Relaxed structures: LaHS2

In LaHS2, every S atom was replaced by O, Se or Te. Each began in the structure of LaHS2, and the atoms and the lattice relaxed within its symmetry.

LaHS2 (P21/m), relaxed in r2SCAN+D3(BJ) (our DFT code):
{"group": "P2_1/m", "cell": {"a": 5.547, "b": 4.45, "c": 7.525, "beta": 108.82}, "sites": [["H", "2e", 0.4913, 0.25, 0.0736], ["La", "2e", 0.1716, 0.75, 0.3159], ["S", "2e", 0.2441, 0.25, 0.0601], ["S", "2e", 0.2752, 0.25, 0.5693]]}

LaHS2 (P21/m), relaxed in BLYP (SIESTA):
{"group": "P2_1/m", "cell": {"a": 5.669, "b": 4.628, "c": 7.762, "beta": 108.51}, "sites": [["H", "2e", 0.4811, 0.25, 0.073], ["La", "2e", 0.1739, 0.75, 0.3175], ["S", "2e", 0.2346, 0.25, 0.0622], ["S", "2e", 0.2715, 0.25, 0.5627]]}

LaHO2 (P21/m), relaxed in r2SCAN+D3(BJ) (our DFT code):
{"group": "P2_1/m", "cell": {"a": 4.43, "b": 3.928, "c": 6.402, "beta": 107.23}, "sites": [["H", "2e", 0.4811, 0.25, 0.0692], ["La", "2e", 0.1699, 0.75, 0.3065], ["O", "2e", 0.2597, 0.25, 0.5378], ["O", "2e", 0.26, 0.25, 0.0595]]}

LaHSe2 (P21/m), relaxed in PBEsol (our DFT code):
{"group": "P2_1/m", "cell": {"a": 5.776, "b": 4.534, "c": 7.751, "beta": 108.95}, "sites": [["H", "2e", 0.4994, 0.25, 0.0692], ["La", "2e", 0.1722, 0.75, 0.3188], ["Se", "2e", 0.2383, 0.25, 0.0582], ["Se", "2e", 0.2802, 0.25, 0.5783]]}

LaHSe2 (P21/m), relaxed in r2SCAN+D3(BJ) (our DFT code):
{"group": "P2_1/m", "cell": {"a": 5.823, "b": 4.578, "c": 7.836, "beta": 109.02}, "sites": [["H", "2e", 0.497, 0.25, 0.073], ["La", "2e", 0.1716, 0.75, 0.3182], ["Se", "2e", 0.2403, 0.25, 0.0594], ["Se", "2e", 0.2793, 0.25, 0.5767]]}

LaHTe2 (P21/m), relaxed in PBEsol (our DFT code):
{"group": "P2_1/m", "cell": {"a": 6.248, "b": 4.725, "c": 8.293, "beta": 109.61}, "sites": [["H", "2e", 0.4878, 0.75, 0.933], ["La", "2e", 0.1683, 0.75, 0.3201], ["Te", "2e", 0.2394, 0.25, 0.0573], ["Te", "2e", 0.2893, 0.25, 0.5911]]}

LaHTe2 (P21/m), relaxed in r2SCAN+D3(BJ) (our DFT code):
{"group": "P2_1/m", "cell": {"a": 6.307, "b": 4.803, "c": 8.41, "beta": 109.54}, "sites": [["H", "2e", 0.4915, 0.75, 0.9283], ["La", "2e", 0.1685, 0.75, 0.3192], ["Te", "2e", 0.2401, 0.25, 0.0587], ["Te", "2e", 0.2862, 0.25, 0.5866]]}

LaHTe2 (P21/m), relaxed in BLYP (SIESTA):
{"group": "P2_1/m", "cell": {"a": 6.455, "b": 5.04, "c": 8.671, "beta": 109.34}, "sites": [["H", "2e", 0.4998, 0.75, 0.9255], ["La", "2e", 0.1714, 0.75, 0.3209], ["Te", "2e", 0.233, 0.25, 0.0623], ["Te", "2e", 0.2804, 0.25, 0.577]]}

LaHSe2 (P21/m), held on the lattice of LaHS2, relaxed in r2SCAN (our DFT code):
{"group": "P2_1/m", "cell": {"a": 5.568, "b": 4.489, "c": 7.575, "beta": 108.75}, "sites": [["H", "2e", 0.4776, 0.75, 0.9268], ["La", "2e", 0.1693, 0.75, 0.3131], ["Se", "2e", 0.2548, 0.25, 0.0592], ["Se", "2e", 0.2801, 0.25, 0.5778]]}

LaHSe2 (P21/m), held on the lattice of LaHS2, relaxed in PBEsol (our DFT code):
{"group": "P2_1/m", "cell": {"a": 5.493, "b": 4.415, "c": 7.448, "beta": 108.7}, "sites": [["H", "2e", 0.4685, 0.75, 0.9317], ["La", "2e", 0.1691, 0.75, 0.3125], ["Se", "2e", 0.2576, 0.25, 0.0579], ["Se", "2e", 0.2815, 0.25, 0.5803]]}

LaHSe2 (P21/m), held on the lattice of LaHS2, relaxed in r2SCAN+D3(BJ) (our DFT code):
{"group": "P2_1/m", "cell": {"a": 5.547, "b": 4.45, "c": 7.524, "beta": 108.82}, "sites": [["H", "2e", 0.4743, 0.75, 0.9265], ["La", "2e", 0.1686, 0.75, 0.3126], ["Se", "2e", 0.2569, 0.25, 0.0589], ["Se", "2e", 0.2813, 0.25, 0.5798]]}
